Relaxed structures from a DFT study of C on Si's site next to F on O's site in SiO2 (P3221)

They can include metastable forms and reference structures, such as a clean host or a free molecule. Learned potentials proposed many of the starting structures, and made any amorphous part.

A periodic cell (CFO95Si47, charge +1), relaxed in HSE06:
144
Lattice="-12.4556 4.3147 0 -2.4911 -12.9442 0 7.4733 4.3147 10.9336" pbc="T T T"
Si -3.65 -6.462 0.035
Si -6.16 -2.082 0.005
Si -11.184 -2.036 0.012
Si -8.668 2.253 0.029
Si -1.211 -2.027 0.05
O -12.301 -6.113 0.474
O -4.758 -10.398 0.698
O -9.764 -1.771 0.72
O -4.763 -1.755 0.738
O -12.226 2.544 0.725
O -7.262 2.554 0.743
O -7.315 -6.134 0.753
O -2.297 -6.064 0.804
O -9.847 -6.867 0.969
O -4.804 -6.866 1.079
O -12.265 -2.524 1.111
O -7.263 -2.522 1.094
O -9.747 1.785 1.124
O -4.763 1.824 1.083
O -2.265 -2.459 1.186
F -2.396 -11.23 1.261
Si -11.222 -6.57 1.715
Si -6.205 -6.606 1.825
Si -8.676 -2.253 1.811
Si -11.168 2.046 1.837
Si -6.173 2.053 1.827
Si -3.809 -10.89 1.892
Si -1.207 -6.577 1.875
Si -3.716 -2.264 1.852
O -11.793 -7.874 2.425
O -6.669 -7.979 2.525
O -4.192 -3.676 2.461
O -9.165 -3.628 2.493
O 0.798 -3.638 2.521
O -6.645 0.668 2.501
O -1.854 0.694 2.534
O -1.723 -7.946 2.554
O -11.116 -5.344 2.742
O -6.048 -5.464 2.949
O -8.522 -1.117 2.945
O -3.595 -9.739 2.982
O -1.028 -5.461 3.016
O -3.635 -1.172 3.038
O 1.43 -1.128 2.97
O -6.039 3.178 2.973
Si -10.142 -4.321 3.566
Si -5.098 -4.347 3.613
Si -7.572 -0.015 3.634
Si -10.092 4.313 3.634
Si -7.582 -8.663 3.663
Si -2.641 -8.64 3.687
Si -0.097 -4.327 3.673
Si -2.701 -0.04 3.693
O -11.026 -3.21 4.325
O -6.018 -3.223 4.308
O -8.497 1.099 4.34
O -8.507 -7.564 4.385
O -3.583 -7.563 4.426
O -1.052 -3.232 4.364
O -3.63 1.04 4.435
O 1.447 1.071 4.4
O -9.26 -5.099 4.663
O -4.147 -5.012 4.731
O -1.668 -0.692 4.74
O -9.048 3.64 4.667
O -1.681 -9.352 4.766
O 0.875 -4.992 4.778
O -6.641 -0.708 4.759
O -4.144 3.598 4.769
Si -6.153 -2.084 5.434
Si -1.163 -2.045 5.445
Si -8.616 2.279 5.43
Si -8.692 -6.378 5.458
Si -3.702 -6.357 5.493
Si 1.319 -6.38 5.464
Si -3.671 2.248 5.499
Si 1.312 2.249 5.496
O 0.271 -1.777 6.114
O -2.214 2.509 6.128
O -2.275 -6.102 6.19
O -7.291 -6.017 6.18
O -9.721 -1.824 6.211
O -4.741 -1.83 6.175
O -7.199 2.491 6.173
O 2.74 2.534 6.18
O -7.22 -2.582 6.54
O 0.228 -6.845 6.554
O -4.794 -6.717 6.632
O -2.211 -2.469 6.598
O 2.759 -2.45 6.553
O 0.262 1.801 6.633
O -7.239 6.108 6.6
O -4.696 1.841 6.675
Si 1.32 -2.236 7.244
Si -1.183 -6.57 7.279
Si -6.227 -6.447 7.314
Si -8.623 -2.322 7.279
Si -3.638 -2.225 7.276
Si -6.144 2.095 7.322
Si -1.181 2.081 7.287
Si 3.794 2.056 7.306
O 0.86 -3.616 7.942
O -1.663 -7.926 7.999
O -9.119 -3.67 7.997
O -4.056 -3.6 8.024
O -1.691 0.728 7.996
O 3.307 0.685 7.989
O -6.585 0.717 8.065
O -4.21 5.16 8.073
O -1.028 -5.403 8.382
O -6.085 -5.235 8.409
O -8.371 -1.204 8.437
O -3.571 -1.072 8.409
O 1.398 -1.087 8.37
O 3.928 3.2 8.436
O -6.055 3.281 8.405
O -1.09 3.259 8.383
Si 2.375 -8.633 9.124
Si -5.011 -4.276 9.104
Si -0.084 -4.294 9.062
Si -7.459 -0.095 9.124
Si 2.402 -0.059 9.095
Si -2.618 0.037 9.109
Si -0.112 4.318 9.103
Si -5.13 4.375 9.145
O -1.027 -3.179 9.748
O 1.448 -7.495 9.788
O -5.858 -2.952 9.778
O -3.573 1.108 9.838
O -1.023 5.436 9.833
O 1.522 1.014 9.906
O -6.094 5.425 9.887
O 4.128 -3.457 10.053
O 3.373 -0.894 10.076
O 0.839 -4.973 10.198
O -6.336 -0.837 10.185
O -1.682 -0.672 10.214
O -4.185 3.64 10.227
O 0.822 3.563 10.176
O -4.206 -4.993 10.276
O 5.793 3.651 10.266
C -5.665 -1.885 10.457
Si 1.294 -6.345 10.907
Si -1.207 -2.055 10.883

A periodic cell (CFO95Si47, net moment 1 μB), relaxed in HSE06:
144
Lattice="-12.4556 4.3147 0 -2.4911 -12.9442 0 7.4733 4.3147 10.9336" pbc="T T T"
Si -8.619 -6.396 0.003
Si -3.64 -6.432 0.004
Si -6.162 -2.075 0
Si -11.126 -2.04 0.015
Si -8.678 2.275 0
O -7.159 -6.155 0.639
O -4.801 -10.414 0.686
O -2.211 -6.121 0.673
O -9.691 -1.793 0.699
O -4.744 -1.775 0.698
O -12.222 2.518 0.695
O -7.268 2.559 0.727
O -2.3 -11.204 0.836
F -11.97 -6.059 0.755
O -7.217 -2.543 1.129
O -2.258 -2.516 1.089
O -9.74 1.769 1.104
O -4.788 1.796 1.102
O -9.597 -6.889 1.193
O -4.689 -6.849 1.157
O -12.179 -2.481 1.153
Si -3.656 -10.908 1.702
Si -6.134 -6.578 1.812
Si -1.164 -6.544 1.823
Si -8.642 -2.267 1.825
Si -3.67 -2.236 1.807
Si -11.154 2.059 1.813
Si -6.193 2.085 1.831
Si -11.021 -6.61 1.88
O -11.614 -7.957 2.51
O -6.627 -7.924 2.549
O -9.141 -3.622 2.541
O -4.154 -3.59 2.529
O 0.807 -3.605 2.537
O -6.672 0.723 2.544
O -1.609 0.691 2.482
O -1.632 -7.891 2.557
O -3.411 -9.773 2.814
O -6.043 -5.384 2.892
O -1.094 -5.362 2.914
O -8.519 -1.105 2.934
O -3.524 -1.062 2.9
O 1.456 -1.103 2.929
O -6.031 3.243 2.942
O -10.94 -5.483 3.016
Si -2.573 -8.654 3.611
Si -5.084 -4.318 3.626
Si -0.148 -4.287 3.64
Si -7.594 -0.002 3.649
Si -2.579 0.036 3.602
Si -10.051 4.299 3.639
Si -7.585 -8.603 3.656
Si -10.062 -4.307 3.673
O -3.58 -7.621 4.342
O -8.518 -7.477 4.336
O -11.077 -3.228 4.304
O -1.083 -3.186 4.348
O -3.515 1.162 4.275
O -6.008 -3.234 4.376
O -8.543 1.077 4.369
O 1.464 1.078 4.353
O -1.654 -9.346 4.739
O -4.144 -5.069 4.698
O 0.769 -5.012 4.75
O -9.128 -4.949 4.822
O -6.657 -0.709 4.752
O -1.704 -0.669 4.761
O -9.105 3.606 4.75
O -4.195 3.636 4.798
Si -3.687 -6.428 5.43
Si 1.267 -6.385 5.423
Si -8.657 -6.345 5.481
Si -6.177 -2.065 5.473
Si -1.243 -2.041 5.471
Si -8.678 2.233 5.483
Si -3.7 2.248 5.455
Si 1.306 2.239 5.461
O -2.251 -6.179 6.116
O -9.732 -1.84 6.059
O -7.236 -6.1 6.191
O -4.777 -1.762 6.2
O 0.171 -1.772 6.19
O -2.292 2.485 6.197
O 2.719 2.501 6.185
O -7.281 2.437 6.254
O -4.779 1.72 6.534
O -4.747 -6.813 6.583
O 0.243 -6.839 6.581
O -7.255 -2.536 6.578
O -2.317 -2.531 6.575
O 2.662 -2.518 6.556
O 0.217 1.795 6.564
O -7.24 6.102 6.576
Si -8.706 -2.267 7.221
Si -6.163 -6.552 7.305
Si -1.196 -6.591 7.262
Si 1.254 -2.252 7.28
Si -3.716 -2.223 7.321
Si -6.159 1.99 7.325
Si 3.793 2.034 7.291
Si -1.193 2.06 7.296
O -1.649 -7.946 8
O 3.262 -7.922 7.966
O 0.783 -3.623 7.976
O 3.318 0.664 7.993
O -4.14 5.021 8.007
O -4.259 -3.533 8.081
O -6.59 0.641 8.104
O -1.621 0.709 8.06
O 3.818 -5.352 8.26
O -6.061 -5.389 8.421
O -1.105 -5.405 8.354
O -3.522 -1.053 8.401
O 1.41 -1.103 8.399
O -5.975 3.18 8.398
O -1.067 3.248 8.379
O 3.924 3.187 8.41
Si 2.363 -8.639 9.098
Si -0.158 -4.325 9.078
Si -7.617 -0.119 9.094
Si -2.585 0.011 9.149
Si 2.387 -0.039 9.107
Si -5.073 4.306 9.11
Si -0.114 4.32 9.108
Si -5.179 -4.271 9.18
O 1.41 -7.563 9.821
O -1.085 -3.22 9.797
O -3.533 1.111 9.842
O 1.476 1.063 9.845
O -6.033 5.397 9.806
O -1.027 5.443 9.812
O 3.98 -3.343 9.903
O -6.118 -3.244 9.975
O -6.774 -1.081 10.115
O 0.77 -5.037 10.186
O 3.33 -0.792 10.176
O -4.135 3.636 10.238
O 0.798 3.586 10.216
O 5.818 3.614 10.192
O -4.211 -4.992 10.25
O -1.683 -0.713 10.279
C -7.03 -2.382 10.444
Si 1.258 -6.387 10.912
Si 6.291 2.251 10.911

A periodic cell (CFO95Si47, charge -1), relaxed in HSE06:
144
Lattice="-12.4556 4.3147 0 -2.4911 -12.9442 0 7.4733 4.3147 10.9336" pbc="T T T"
Si -6.125 -10.696 0.06
Si -13.58 -6.278 0.081
Si -6.314 -2.081 0.066
Si -1.194 -2.147 0.085
O -4.675 -10.431 0.705
O -7.266 -6.192 0.678
O -2.358 -5.986 0.748
O -12.431 -2.607 0.844
O -9.89 -1.87 0.824
O -4.894 -1.857 0.784
O -7.241 2.448 0.765
O -12.225 -5.871 0.854
O -12.273 2.341 0.897
O -9.8 -6.82 0.953
O -9.744 1.676 1.011
O -4.786 -6.904 1.069
O -7.413 -2.572 1.145
O -2.362 -2.525 1.122
O -2.195 -11.12 1.173
O -4.698 2.004 1.242
Si -3.641 -10.919 1.842
Si -6.183 -6.593 1.801
Si -1.25 -6.594 1.763
Si -11.073 -6.425 1.885
Si -8.773 -2.155 1.945
Si -3.762 -2.245 1.851
Si -11.073 1.923 1.898
Si -6.147 2.201 1.915
O -1.902 -7.916 2.42
O -11.624 -7.842 2.467
O -1.638 0.63 2.482
O -6.627 -7.915 2.595
O -4.154 -3.587 2.632
O -8.468 -0.775 2.711
O -11.417 0.576 2.716
O -6.456 0.872 2.759
O -0.92 -5.486 2.878
O -6.017 -5.402 2.872
O -3.638 -1.02 2.891
O -10.844 3.15 2.924
O -6.169 3.458 2.927
O -3.584 -9.818 3.016
O -9.264 -3.231 3.01
O -10.663 -5.448 3.063
F -11.858 -3.486 3.353
Si -2.651 -8.657 3.633
Si -2.549 -0.078 3.608
Si -9.987 4.345 3.589
Si -7.637 -8.507 3.703
Si 0.139 -4.629 3.743
Si -5.099 -4.358 3.676
Si -7.54 0.1 3.665
Si -10.408 -3.967 3.955
O 1.478 1.073 4.323
O -3.613 -7.639 4.431
O -8.449 -7.312 4.412
O -6.083 -3.327 4.418
O -8.497 1.153 4.415
O -1.591 -1.008 4.511
O -3.342 1.038 4.457
O -0.759 -3.578 4.597
O -1.597 -9.322 4.66
O 1.085 -5.537 4.671
O -4.123 -5.082 4.737
O -6.728 -0.788 4.732
O -4.269 3.554 4.739
O -9.003 3.72 4.71
O -9.441 -4.803 5.08
C 1.471 -6.706 5.386
Si -1.132 -2.255 5.426
Si 1.335 2.262 5.403
Si -3.673 -6.431 5.499
Si -8.756 -6.182 5.548
Si -6.279 -2.136 5.484
Si -3.661 2.253 5.47
Si -8.606 2.361 5.47
O -2.208 -6.263 6.147
O 0.363 -7.099 6.222
O 2.472 -6.217 6.24
O -4.866 -1.869 6.215
O 0.175 -1.777 6.234
O 2.717 2.519 6.19
O -7.182 2.57 6.186
O -2.292 2.665 6.211
O -7.319 -5.91 6.273
O -2.333 -2.61 6.442
O 0.201 1.822 6.458
O -4.802 -6.745 6.613
O -7.401 -2.554 6.553
O 2.74 -2.327 6.571
O -4.725 1.734 6.569
O -7.252 6.073 6.646
Si -0.951 -6.694 7.085
Si -3.695 -2.293 7.235
Si -1.166 2.136 7.238
Si -6.222 -6.449 7.327
Si -8.817 -2.275 7.279
Si 1.314 -2.179 7.294
Si -6.134 2.04 7.288
Si 3.778 2.068 7.323
O -1.636 0.762 7.926
O -1.422 -7.979 7.98
O -4.108 -3.626 8.037
O 0.976 -3.567 8.015
O -6.652 0.681 7.974
O 3.25 0.731 8.049
O -4.23 5.116 7.999
O -0.753 -5.48 8.141
O 3.28 -7.891 8.155
O 3.855 -5.349 8.31
O -3.48 -1.081 8.27
O -0.933 3.285 8.337
O 1.357 -1.028 8.412
O -5.98 3.188 8.404
O -6.028 -5.344 8.492
O 3.927 3.206 8.458
Si 0.02 -4.378 9.017
Si -2.527 -0.022 9.014
Si -7.625 0.001 9.072
Si 2.294 0.045 9.147
Si -5.068 4.308 9.112
Si 0.024 4.36 9.06
Si 2.382 -8.681 9.221
Si -5.034 -4.28 9.184
O -0.916 5.505 9.698
O -1 -3.368 9.769
O 3.953 -3.16 9.782
O -3.456 1.032 9.787
O 1.323 1.117 9.849
O -5.877 -3.141 9.935
O -6.03 5.308 9.925
O 1.416 -7.678 10.037
O -1.555 -0.798 10.035
O 0.929 -5.09 10.139
O -4.052 3.581 10.129
O -6.719 -0.709 10.204
O -4.106 -5.009 10.277
O 3.205 -0.675 10.26
O 5.88 3.53 10.254
O 0.775 3.631 10.29
Si -1.179 -2.15 10.83
Si 3.751 -2.037 10.924
Si -3.724 2.187 10.876
Si -1.153 6.536 10.916

A periodic cell (CFO95Si47, charge +1), relaxed in DD-r2SCAN (41.7% exact exchange):
144
Lattice="-12.2604 4.2471 0 -2.4521 -12.7414 0 7.3562 4.2471 10.7833" pbc="T T T"
Si -3.569 -6.322 0.043
Si -10.984 -1.977 0.018
Si -6.048 -2.019 0.007
Si -1.178 -1.98 0.05
Si -8.513 2.242 0.032
O -12.078 -6.026 0.44
O -4.616 -10.249 0.642
O -7.144 -6.035 0.704
O -9.546 -1.737 0.668
O -4.63 -1.728 0.683
O -11.984 2.496 0.674
O -7.089 2.508 0.693
O -2.192 -5.956 0.756
O -9.653 -6.743 0.999
O -4.664 -6.75 1.122
O -7.087 -2.486 1.129
O -4.625 1.796 1.113
O -12.005 -2.477 1.151
O -2.177 -2.426 1.213
O -9.539 1.761 1.154
F -2.29 -11.069 1.276
Si -11.047 -6.483 1.696
Si -6.087 -6.518 1.806
Si -8.517 -2.237 1.79
Si -3.638 -2.244 1.827
Si -10.977 1.993 1.813
Si -6.052 1.998 1.805
Si -3.715 -10.747 1.854
Si -1.16 -6.485 1.858
O -11.622 -7.79 2.369
O -9.043 -3.607 2.424
O -4.146 -3.645 2.402
O -6.552 0.62 2.441
O -6.578 -7.89 2.457
O -1.708 -7.852 2.483
O 0.769 -3.618 2.459
O -1.815 0.639 2.46
O -10.981 -5.286 2.742
O -5.979 -5.406 2.949
O -8.407 -1.135 2.945
O -3.549 -9.622 2.962
O -1.034 -5.404 3.023
O -3.595 -1.175 3.021
O 1.378 -1.141 2.962
O -5.962 3.093 2.967
Si -10.016 -4.242 3.519
Si -7.49 -8.517 3.613
Si -2.622 -8.497 3.631
Si -5.046 -4.269 3.569
Si -0.12 -4.248 3.632
Si -7.475 -0.011 3.59
Si -2.676 -0.026 3.636
Si -9.965 4.249 3.589
O -10.885 -3.103 4.224
O -5.953 -3.127 4.219
O -8.389 1.123 4.246
O -8.408 -7.39 4.267
O -3.554 -7.398 4.318
O -1.06 -3.127 4.272
O -3.586 1.095 4.312
O 1.387 1.099 4.301
O -9.148 -4.962 4.65
O -8.94 3.623 4.65
O -1.679 -9.155 4.741
O -4.105 -4.882 4.707
O -6.557 -0.651 4.74
O -1.675 -0.63 4.725
O 0.836 -4.86 4.763
O -4.11 3.605 4.756
Si 1.309 -6.251 5.394
Si -8.55 -6.25 5.379
Si -3.632 -6.232 5.416
Si -6.041 -2.024 5.367
Si -1.134 -1.979 5.379
Si -3.6 2.249 5.419
Si 1.298 2.241 5.421
Si -8.472 2.263 5.363
O 0.313 -1.735 5.999
O -2.137 2.485 6.01
O -2.195 -6.007 6.069
O -7.136 -5.92 6.059
O -9.52 -1.796 6.088
O -4.612 -1.791 6.052
O -7.043 2.453 6.057
O 2.74 2.497 6.056
O 0.27 -6.74 6.507
O -7.052 -2.538 6.501
O 2.758 -2.422 6.508
O -7.083 6.004 6.539
O -4.677 -6.617 6.573
O -2.125 -2.426 6.556
O -4.577 1.804 6.606
O 0.298 1.777 6.579
Si 1.307 -2.226 7.149
Si -1.155 -6.494 7.183
Si -6.12 -6.37 7.212
Si -8.476 -2.309 7.183
Si -3.567 -2.211 7.183
Si -6.03 2.029 7.218
Si -1.155 2.028 7.188
Si 3.744 1.998 7.2
O -1.668 -7.85 7.85
O 0.81 -3.603 7.794
O 3.227 0.628 7.831
O -1.698 0.673 7.837
O -8.998 -3.658 7.851
O -4.023 -3.583 7.879
O -6.493 0.647 7.907
O -4.168 5.031 7.919
O -1.041 -5.367 8.315
O -6.014 -5.197 8.333
O -3.544 -1.097 8.341
O 1.354 -1.122 8.304
O -5.976 3.172 8.332
O -1.1 3.159 8.318
O 3.985 -5.471 8.362
O 3.842 3.105 8.354
Si -0.111 -4.233 8.944
Si 2.312 -8.505 8.997
Si -4.958 -4.212 8.987
Si -7.366 -0.1 8.998
Si 2.333 -0.051 8.971
Si -2.602 0.037 8.983
Si -5.074 4.299 9.02
Si -0.143 4.252 8.984
O 1.401 -7.347 9.617
O -1.039 -3.102 9.591
O -5.793 -2.884 9.621
O -3.539 1.129 9.675
O 1.46 1.057 9.712
O -6.027 5.373 9.714
O -1.042 5.395 9.659
O 4.045 -3.346 9.869
O 3.294 -0.811 9.999
O 0.815 -4.859 10.092
O -6.26 -0.8 10.078
O -1.666 -0.622 10.101
O -4.135 3.626 10.129
O 0.781 3.565 10.093
O -4.15 -4.871 10.175
O 5.682 3.628 10.159
C -5.585 -1.841 10.311
Si -1.173 -1.999 10.737
Si 1.298 -6.228 10.756

A periodic cell (CFO95Si47, net moment 1 μB), relaxed in DD-r2SCAN (41.7% exact exchange):
144
Lattice="-12.2604 4.2471 0 -2.4521 -12.7414 0 7.3562 4.2471 10.7833" pbc="T T T"
Si -8.473 -6.268 0.006
Si -3.573 -6.287 0.011
Si -10.927 -1.969 0.017
Si -6.048 -2.004 0.01
Si -8.524 2.265 0.011
O -7.011 -6.054 0.612
O -2.13 -6.019 0.636
O -4.67 -10.246 0.653
F -11.764 -5.985 0.702
O -9.483 -1.748 0.661
O -4.613 -1.739 0.659
O -11.973 2.489 0.656
O -7.097 2.52 0.684
O -2.22 -11.077 0.848
O -2.165 -2.471 1.13
O -9.53 1.74 1.141
O -4.656 1.767 1.137
O -9.42 -6.778 1.197
O -4.572 -6.736 1.178
O -7.05 -2.496 1.159
O -11.936 -2.424 1.172
Si -3.576 -10.772 1.69
Si -10.855 -6.53 1.843
Si -6.026 -6.498 1.796
Si -1.126 -6.458 1.802
Si -8.488 -2.248 1.809
Si -3.595 -2.223 1.794
Si -10.96 2.006 1.798
Si -6.077 2.028 1.815
O -11.449 -7.873 2.447
O -1.612 0.632 2.423
O -6.54 -7.847 2.482
O -1.611 -7.811 2.482
O -9.02 -3.604 2.467
O -4.111 -3.581 2.455
O 0.773 -3.59 2.467
O -6.586 0.668 2.478
O -3.355 -9.672 2.825
O -5.973 -5.345 2.904
O -1.099 -5.319 2.923
O -8.404 -1.132 2.949
O -3.493 -1.094 2.922
O 1.413 -1.126 2.94
O -10.811 -5.422 2.984
O -5.96 3.15 2.951
Si -7.484 -8.473 3.614
Si -2.54 -8.518 3.567
Si -9.939 -4.242 3.612
Si -5.029 -4.249 3.582
Si -0.164 -4.219 3.598
Si -7.495 -0.001 3.611
Si -2.561 0.029 3.57
Si -9.914 4.234 3.6
O -3.534 -7.458 4.246
O -10.93 -3.142 4.212
O -3.48 1.173 4.204
O -8.398 -7.328 4.256
O -5.937 -3.137 4.28
O -1.08 -3.095 4.264
O -8.429 1.104 4.282
O 1.423 1.108 4.262
O -1.635 -9.149 4.725
O -4.096 -4.942 4.681
O 0.749 -4.893 4.726
O -6.563 -0.648 4.74
O -1.681 -0.614 4.743
O -8.978 3.596 4.734
O -9.018 -4.845 4.776
O -4.136 3.615 4.771
Si -3.608 -6.303 5.36
Si 1.266 -6.266 5.351
Si -8.5 -6.22 5.409
Si -6.056 -2.008 5.407
Si -1.188 -1.982 5.408
Si -8.513 2.226 5.418
Si -3.612 2.238 5.394
Si 1.314 2.234 5.396
O -9.527 -1.821 5.939
O -2.164 -6.075 6.004
O -7.067 -5.979 6.068
O -4.638 -1.745 6.085
O 0.244 -1.741 6.07
O -7.093 2.407 6.123
O -2.184 2.461 6.072
O 2.745 2.468 6.063
O -4.623 -6.713 6.529
O 0.29 -6.733 6.531
O -7.087 -2.491 6.535
O -2.207 -2.481 6.54
O 2.696 -2.474 6.531
O -4.63 1.706 6.51
O 0.283 1.773 6.529
O -7.062 6.011 6.538
Si -8.551 -2.251 7.126
Si -6.049 -6.462 7.206
Si -1.157 -6.507 7.17
Si -3.627 -2.214 7.232
Si 1.267 -2.234 7.195
Si -6.036 1.945 7.235
Si -1.146 2.009 7.204
Si 3.761 1.986 7.2
O 3.205 -7.838 7.833
O 0.762 -3.603 7.84
O -1.643 -7.861 7.86
O -4.178 -3.536 7.936
O 3.251 0.62 7.854
O -1.616 0.655 7.906
O -4.106 4.911 7.853
O -6.502 0.594 7.961
O 3.73 -5.3 8.184
O -1.098 -5.36 8.285
O -3.491 -1.077 8.339
O 1.373 -1.12 8.337
O -5.909 3.1 8.336
O 3.847 3.104 8.34
O -1.066 3.153 8.321
O -5.973 -5.345 8.351
Si 2.308 -8.496 8.983
Si -0.172 -4.251 8.964
Si -7.532 -0.097 8.976
Si -2.564 0.016 9.028
Si 2.326 -0.02 8.994
Si -5.016 4.251 8.99
Si -0.134 4.26 8.995
Si -5.107 -4.199 9.059
O -1.086 -3.122 9.629
O -5.958 5.363 9.646
O -1.038 5.408 9.642
O 1.369 -7.392 9.653
O 3.883 -3.209 9.709
O -6.037 -3.105 9.735
O -3.488 1.146 9.675
O 1.423 1.112 9.668
O 0.741 -4.906 10.102
O -6.734 -0.998 10.062
O 3.255 -0.701 10.104
O -4.077 3.636 10.132
O 0.77 3.594 10.135
O 5.708 3.609 10.106
O -4.169 -4.864 10.173
O -1.666 -0.651 10.178
C -6.93 -2.314 10.321
Si 1.258 -6.257 10.775
Si 6.212 2.248 10.775

A periodic cell (CFO95Si47, charge -1), relaxed in DD-r2SCAN (41.7% exact exchange):
144
Lattice="-12.2604 4.2471 0 -2.4521 -12.7414 0 7.3562 4.2471 10.7833" pbc="T T T"
Si -6.03 -10.485 0.035
Si -13.37 -6.16 0.07
Si -1.17 -2.072 0.082
Si -6.203 -2.031 0.067
O -4.568 -10.258 0.632
O -7.108 -6.073 0.617
O -2.248 -5.919 0.666
O -9.644 -1.826 0.712
O -4.75 -1.831 0.696
O -7.064 2.438 0.676
O -11.998 -5.793 0.804
O -12.024 2.322 0.819
O -12.143 -2.575 0.919
O -9.593 -6.723 0.995
O -9.526 1.666 1.048
O -4.664 -6.759 1.099
O -2.138 -10.949 1.177
O -7.231 -2.516 1.201
O -2.261 -2.498 1.166
O -4.577 1.957 1.246
Si -1.217 -6.53 1.738
Si -3.595 -10.766 1.797
Si -6.087 -6.504 1.771
Si -3.694 -2.251 1.811
Si -10.902 -6.366 1.863
Si -8.64 -2.148 1.912
Si -10.89 1.875 1.866
Si -6.041 2.13 1.86
O -1.903 -7.847 2.336
O -11.473 -7.782 2.388
O -1.672 0.589 2.393
O -6.575 -7.841 2.486
O -4.141 -3.603 2.515
O -11.278 0.517 2.616
O -6.407 0.779 2.615
O -8.413 -0.825 2.768
O -5.98 -5.374 2.899
O -0.969 -5.444 2.879
O -9.23 -3.244 2.88
O 1.544 -1.19 2.938
O -3.622 -1.072 2.888
O -6.096 3.322 2.928
O -3.579 -9.696 2.986
O -10.574 -5.424 3.078
F 0.477 -7.749 3.398
Si -2.553 -0.086 3.547
Si -9.876 4.279 3.543
Si -2.666 -8.517 3.568
Si -7.543 -8.393 3.635
Si -5.067 -4.285 3.619
Si -7.46 0.108 3.611
Si 0.107 -4.574 3.682
Si -10.302 -3.937 3.913
O 1.411 1.116 4.207
O -3.608 -7.448 4.295
O -8.35 -7.193 4.309
O -6.021 -3.197 4.29
O -8.375 1.222 4.292
O -3.344 1.04 4.356
O -0.747 -3.498 4.52
O -1.583 -0.954 4.472
O -1.658 -9.134 4.649
O 1.052 -5.465 4.601
O -4.101 -4.933 4.721
O -6.642 -0.694 4.724
O -4.197 3.539 4.694
O -8.914 3.729 4.704
O -9.295 -4.717 5.014
C 1.47 -6.616 5.295
Si 1.309 2.256 5.326
Si -3.616 -6.297 5.409
Si -1.079 -2.185 5.357
Si -6.154 -2.054 5.4
Si -3.588 2.237 5.39
Si -8.453 2.37 5.397
Si -8.613 -6.087 5.458
O -2.139 -6.167 6.006
O 2.714 2.504 6.047
O -7.168 -5.833 6.139
O -9.75 -1.889 6.083
O -4.714 -1.827 6.059
O 0.257 -1.711 6.093
O -7.013 2.552 6.057
O -2.191 2.609 6.068
O 0.411 -6.985 6.19
O -2.216 -2.541 6.427
O 0.261 1.775 6.432
O -4.687 -6.651 6.548
O -7.209 -2.502 6.507
O 2.767 -2.299 6.533
O -4.6 1.731 6.526
O -7.112 5.972 6.572
Si -0.937 -6.618 6.984
Si -3.621 -2.275 7.134
Si -1.135 2.063 7.141
Si -6.119 -6.381 7.217
Si -8.652 -2.269 7.169
Si 1.322 -2.168 7.19
Si -6.029 2 7.19
Si 3.713 2.02 7.206
O -1.447 -7.907 7.825
O 0.913 -3.566 7.822
O -6.584 0.645 7.823
O -1.65 0.687 7.763
O -4.186 4.982 7.844
O -4.087 -3.616 7.865
O 3.138 0.69 7.881
O 3.223 -7.829 7.987
O -0.793 -5.445 8.08
O 3.766 -5.309 8.232
O -3.48 -1.112 8.22
O -5.929 3.106 8.337
O -0.963 3.174 8.272
O -5.973 -5.307 8.4
O 1.322 -1.085 8.359
O 3.835 3.117 8.367
Si -0.03 -4.296 8.878
Si -7.542 0.006 8.944
Si -2.543 -0.01 8.89
Si -0.018 4.28 8.935
Si -4.995 -4.215 9.039
Si 2.226 0.043 9.023
Si -5.036 4.257 8.987
Si 2.308 -8.535 9.08
O -0.941 5.444 9.53
O -1.024 -3.237 9.568
O 3.838 -3.078 9.607
O -3.46 1.098 9.573
O -5.825 -3.052 9.742
O 1.255 1.119 9.689
O -5.983 5.31 9.721
O 1.352 -7.474 9.803
O 0.863 -4.927 10.045
O -1.596 -0.71 9.968
O -6.636 -0.647 10.096
O 3.159 -0.608 10.145
O -4.055 3.596 10.061
O -4.073 -4.892 10.15
O 5.724 3.543 10.178
O 0.736 3.607 10.18
Si -1.159 -2.076 10.679
Si -3.653 2.194 10.721
Si 3.707 -1.977 10.765
Si -1.121 6.462 10.754
